Relaxed structures from a DFT study of Al(C2H5)I2 adsorbed on Al/Sc-terminated Al3Sc(111)

They can include metastable forms and reference structures, such as a clean host or a free molecule. Learned potentials proposed many of the starting structures, and made any amorphous part.

A slab (Al49C2H5I2Sc16), relaxed in rev-vdW-DF2 with the first 32 atoms held:
74
Lattice="11.5808 0 0 -5.7904 10.0292 0 0 0 25" pbc="T T F"
Sc 0 0 6
Al 2.895 0 6
Sc 5.79 0 6
Al 8.686 0 6
Al -1.448 2.507 6
Al 1.448 2.507 6
Al 4.343 2.507 6
Al 7.238 2.507 6
Sc -2.895 5.015 6
Al 0 5.015 6
Sc 2.895 5.015 6
Al 5.79 5.015 6
Al -4.343 7.522 6
Al -1.448 7.522 6
Al 1.448 7.522 6
Al 4.343 7.522 6
Al 1.448 0.836 8.364
Al 4.343 0.836 8.364
Al 7.238 0.836 8.364
Al 10.133 0.836 8.364
Sc 0 3.343 8.364
Al 2.895 3.343 8.364
Sc 5.79 3.343 8.364
Al 8.686 3.343 8.364
Al -1.448 5.85 8.364
Al 1.448 5.85 8.364
Al 4.343 5.85 8.364
Al 7.238 5.85 8.364
Sc -2.895 8.358 8.364
Al 0 8.358 8.364
Sc 2.895 8.358 8.364
Al 5.79 8.358 8.364
Al -0.014 1.689 10.742
Sc 2.91 1.665 10.73
Sc 8.687 1.677 10.701
Al 4.338 4.203 10.748
Sc -0.007 6.687 10.703
Sc 5.78 6.696 10.727
Al -4.347 9.183 10.746
Al 5.808 1.685 10.761
Al -1.416 4.163 10.772
Al 1.432 4.176 10.803
Al 7.201 4.168 10.773
Al -2.901 6.733 10.777
Al 2.88 6.702 10.803
Al -1.457 9.179 10.769
Al 1.453 9.191 10.794
Al 4.3 9.181 10.776
Sc 11.557 0.016 13.082
Al 1.398 2.508 13.11
Al 4.387 2.612 13.066
Sc -2.895 5.027 13.055
Al -2.988 9.97 13.113
Sc 5.742 0.043 13.165
Al -1.445 2.545 13.224
Al 7.253 2.545 13.208
Al -0.041 5.012 13.225
Sc 2.895 5.021 13.241
Al 5.827 4.989 13.198
Al -1.472 7.524 13.234
Al 1.432 7.578 13.221
Al 4.311 7.591 13.212
Al 8.656 0.004 13.256
Al -4.347 7.545 13.285
Al 2.454 2.811 15.488
H -0.086 0.858 15.651
I 4.529 0.923 15.828
I 3.302 5.221 16.229
H -4.503 10.027 16.412
C 0.542 0.794 16.566
C 1.19 2.147 16.872
H 0.419 2.929 16.985
H -0.134 0.463 17.372
H 1.733 2.105 17.832

A slab (Al49C2H5I2Sc16), relaxed in rev-vdW-DF2 with the first 32 atoms held:
74
Lattice="11.5808 0 0 -5.7904 10.0292 0 0 0 25" pbc="T T F"
Sc 0 0 6
Al 2.895 0 6
Sc 5.79 0 6
Al 8.686 0 6
Al -1.448 2.507 6
Al 1.448 2.507 6
Al 4.343 2.507 6
Al 7.238 2.507 6
Sc -2.895 5.015 6
Al 0 5.015 6
Sc 2.895 5.015 6
Al 5.79 5.015 6
Al -4.343 7.522 6
Al -1.448 7.522 6
Al 1.448 7.522 6
Al 4.343 7.522 6
Al 1.448 0.836 8.364
Al 4.343 0.836 8.364
Al 7.238 0.836 8.364
Al 10.133 0.836 8.364
Sc 0 3.343 8.364
Al 2.895 3.343 8.364
Sc 5.79 3.343 8.364
Al 8.686 3.343 8.364
Al -1.448 5.85 8.364
Al 1.448 5.85 8.364
Al 4.343 5.85 8.364
Al 7.238 5.85 8.364
Sc -2.895 8.358 8.364
Al 0 8.358 8.364
Sc 2.895 8.358 8.364
Al 5.79 8.358 8.364
Sc 2.891 1.677 10.703
Sc 8.699 1.662 10.729
Al -1.441 4.188 10.746
Al 7.216 4.183 10.741
Sc -0.013 6.69 10.727
Sc 5.786 6.682 10.701
Al 1.425 9.185 10.748
Al 0.008 1.687 10.769
Al 5.785 1.686 10.802
Al 1.404 4.161 10.777
Al 4.372 4.16 10.772
Al -2.906 6.729 10.776
Al 2.886 6.725 10.773
Al -4.337 9.189 10.795
Al -1.469 9.199 10.803
Al 4.34 9.172 10.761
Al -1.443 2.617 13.113
Al 7.211 2.551 13.108
Sc 2.885 5.01 13.054
Sc 8.661 5.027 13.081
Al 2.827 9.94 13.066
Sc 11.52 0.021 13.165
Al 1.434 2.528 13.234
Al 4.324 2.545 13.225
Al 5.759 4.994 13.223
Al -1.523 7.515 13.212
Al 1.488 7.503 13.199
Al 4.318 7.491 13.209
Al -2.951 10.015 13.222
Sc -0.005 10.027 13.24
Al -0.022 5.006 13.283
Al 7.22 7.545 13.255
Al 7.488 1.49 15.487
H 7.931 4.66 15.636
I 10.157 0.636 15.83
I 0.03 9.586 16.23
H -2.236 3.9 16.43
C 8.281 4.155 16.563
C 7.424 2.923 16.863
H 6.36 3.203 16.962
H 8.22 4.914 17.36
H 7.716 2.475 17.829

A slab (Al49C2H5I2Sc16), relaxed in rev-vdW-DF2 with the first 32 atoms held:
74
Lattice="11.5808 0 0 -5.7904 10.0292 0 0 0 25" pbc="T T F"
Sc 0 0 6
Al 2.895 0 6
Sc 5.79 0 6
Al 8.686 0 6
Al -1.448 2.507 6
Al 1.448 2.507 6
Al 4.343 2.507 6
Al 7.238 2.507 6
Sc -2.895 5.015 6
Al 0 5.015 6
Sc 2.895 5.015 6
Al 5.79 5.015 6
Al -4.343 7.522 6
Al -1.448 7.522 6
Al 1.448 7.522 6
Al 4.343 7.522 6
Al 1.448 0.836 8.364
Al 4.343 0.836 8.364
Al 7.238 0.836 8.364
Al 10.133 0.836 8.364
Sc 0 3.343 8.364
Al 2.895 3.343 8.364
Sc 5.79 3.343 8.364
Al 8.686 3.343 8.364
Al -1.448 5.85 8.364
Al 1.448 5.85 8.364
Al 4.343 5.85 8.364
Al 7.238 5.85 8.364
Sc -2.895 8.358 8.364
Al 0 8.358 8.364
Sc 2.895 8.358 8.364
Al 5.79 8.358 8.364
Sc 2.884 1.656 10.714
Al 5.785 1.695 10.749
Sc 8.675 1.69 10.71
Al 7.236 4.163 10.729
Sc -0.013 6.686 10.719
Al 1.464 9.175 10.745
Al -0.006 1.681 10.777
Al -1.407 4.16 10.755
Al 1.43 4.164 10.782
Al 4.357 4.155 10.792
Al -2.904 6.714 10.762
Al 2.871 6.691 10.755
Sc 5.776 6.668 10.76
Al -4.347 9.177 10.777
Al -1.491 9.165 10.762
Al 4.309 9.189 10.796
Sc -2.862 5.011 13.038
Sc 0.008 10.016 13.045
Al 4.342 7.554 13.101
Al 8.635 0.118 13.17
Al 4.37 2.445 13.162
Al 7.203 2.541 13.22
Al -1.414 2.563 13.187
Al 1.429 2.552 13.175
Sc 2.922 5.017 13.169
Al 5.893 4.965 13.201
Al -4.264 7.497 13.2
Al 1.48 7.554 13.177
Al -2.853 9.967 13.196
Sc 5.785 10.028 13.204
Al 0.006 4.996 13.253
Al -1.445 7.525 13.269
Al 3.931 9.032 15.302
I 4.419 5.112 15.661
I 0.458 0.11 16.163
H 1.481 7.115 16.319
H 0.849 8.771 16.285
C 1.506 8.083 16.844
C 2.931 8.629 16.961
H 3.568 7.938 17.539
H 2.936 9.581 17.523
H 1.05 7.93 17.835

A slab (Al49C2H5I2Sc16), relaxed in rev-vdW-DF2 with the first 32 atoms held:
74
Lattice="11.5808 0 0 -5.7904 10.0292 0 0 0 25" pbc="T T F"
Sc 0 0 6
Al 2.895 0 6
Sc 5.79 0 6
Al 8.686 0 6
Al -1.448 2.507 6
Al 1.448 2.507 6
Al 4.343 2.507 6
Al 7.238 2.507 6
Sc -2.895 5.015 6
Al 0 5.015 6
Sc 2.895 5.015 6
Al 5.79 5.015 6
Al -4.343 7.522 6
Al -1.448 7.522 6
Al 1.448 7.522 6
Al 4.343 7.522 6
Al 1.448 0.836 8.364
Al 4.343 0.836 8.364
Al 7.238 0.836 8.364
Al 10.133 0.836 8.364
Sc 0 3.343 8.364
Al 2.895 3.343 8.364
Sc 5.79 3.343 8.364
Al 8.686 3.343 8.364
Al -1.448 5.85 8.364
Al 1.448 5.85 8.364
Al 4.343 5.85 8.364
Al 7.238 5.85 8.364
Sc -2.895 8.358 8.364
Al 0 8.358 8.364
Sc 2.895 8.358 8.364
Al 5.79 8.358 8.364
Sc 2.9 1.674 10.706
Sc 8.695 1.678 10.739
Al 7.23 4.166 10.742
Al -2.888 6.706 10.739
Sc -0.009 6.688 10.708
Sc 5.777 6.68 10.744
Al 4.341 9.207 10.741
Al 0.014 1.683 10.786
Al 5.794 1.723 10.78
Al -1.413 4.17 10.752
Al 1.433 4.172 10.8
Al 4.35 4.168 10.771
Al 2.875 6.702 10.761
Al -4.332 9.189 10.803
Al -1.486 9.179 10.773
Al 1.468 9.182 10.76
Sc -2.87 5.03 13.049
Sc 5.776 0.01 13.052
Al 5.879 4.95 13.129
Al 4.285 7.622 13.058
Al 2.902 0.001 13.244
Sc 11.562 0.01 13.204
Al 1.465 2.548 13.23
Al 4.369 2.523 13.226
Al -1.404 2.608 13.17
Sc 2.937 5.056 13.162
Al -4.292 7.532 13.166
Al -1.456 7.546 13.245
Al 1.428 7.567 13.2
Al 2.818 9.988 13.178
Al 7.247 2.518 13.301
Al 0.015 5.018 13.258
Al 6.097 7.963 15.501
I 4.156 5.914 15.81
I 10.859 0.351 16.111
H -2.456 8.39 16.306
H 7.576 6.464 16.908
C -4.325 7.513 17.045
C -3.11 8.437 17.192
H -3.411 9.49 17.317
H 6.634 7.532 17.957
H -2.494 8.164 18.065

A slab (Al49C2H5I2Sc16), relaxed in rev-vdW-DF2 with the first 32 atoms held:
74
Lattice="11.5808 0 0 -5.7904 10.0292 0 0 0 25" pbc="T T F"
Sc 0 0 6
Al 2.895 0 6
Sc 5.79 0 6
Al 8.686 0 6
Al -1.448 2.507 6
Al 1.448 2.507 6
Al 4.343 2.507 6
Al 7.238 2.507 6
Sc -2.895 5.015 6
Al 0 5.015 6
Sc 2.895 5.015 6
Al 5.79 5.015 6
Al -4.343 7.522 6
Al -1.448 7.522 6
Al 1.448 7.522 6
Al 4.343 7.522 6
Al 1.448 0.836 8.364
Al 4.343 0.836 8.364
Al 7.238 0.836 8.364
Al 10.133 0.836 8.364
Sc 0 3.343 8.364
Al 2.895 3.343 8.364
Sc 5.79 3.343 8.364
Al 8.686 3.343 8.364
Al -1.448 5.85 8.364
Al 1.448 5.85 8.364
Al 4.343 5.85 8.364
Al 7.238 5.85 8.364
Sc -2.895 8.358 8.364
Al 0 8.358 8.364
Sc 2.895 8.358 8.364
Al 5.79 8.358 8.364
Sc 2.905 1.66 10.71
Sc 8.675 1.667 10.719
Sc 5.771 6.689 10.707
Al -4.333 9.187 10.745
Al -1.464 9.202 10.731
Al -0.011 1.705 10.754
Al 5.794 1.723 10.759
Al -1.461 4.161 10.755
Al 1.43 4.158 10.791
Al 4.341 4.179 10.777
Al 7.212 4.176 10.786
Al -2.912 6.719 10.799
Sc -0.024 6.689 10.755
Al 2.881 6.701 10.785
Al 1.465 9.178 10.759
Al 4.296 9.175 10.766
Sc -0.006 0.013 13.048
Sc 5.804 0.034 13.035
Al 0.023 5.009 13.072
Al 1.531 2.399 13.167
Al -1.413 2.524 13.19
Al 4.411 2.516 13.184
Sc -2.88 5.038 13.173
Sc 2.884 5.011 13.222
Al 5.81 4.983 13.176
Al -1.424 7.64 13.211
Al 1.464 7.605 13.203
Al 4.317 7.581 13.213
Al 7.19 7.585 13.159
Al -2.884 9.978 13.221
Al 7.231 2.524 13.258
Al 2.897 10.027 13.265
Al 1.018 3.914 15.279
I -2.026 6.271 15.663
I 3.189 5.211 16.206
H 0.699 1.019 16.463
H -0.976 2.937 16.52
C 0.075 3.094 16.813
C 0.717 1.774 17.266
H 1.771 1.908 17.558
H 0.069 3.829 17.635
H 0.188 1.344 18.131
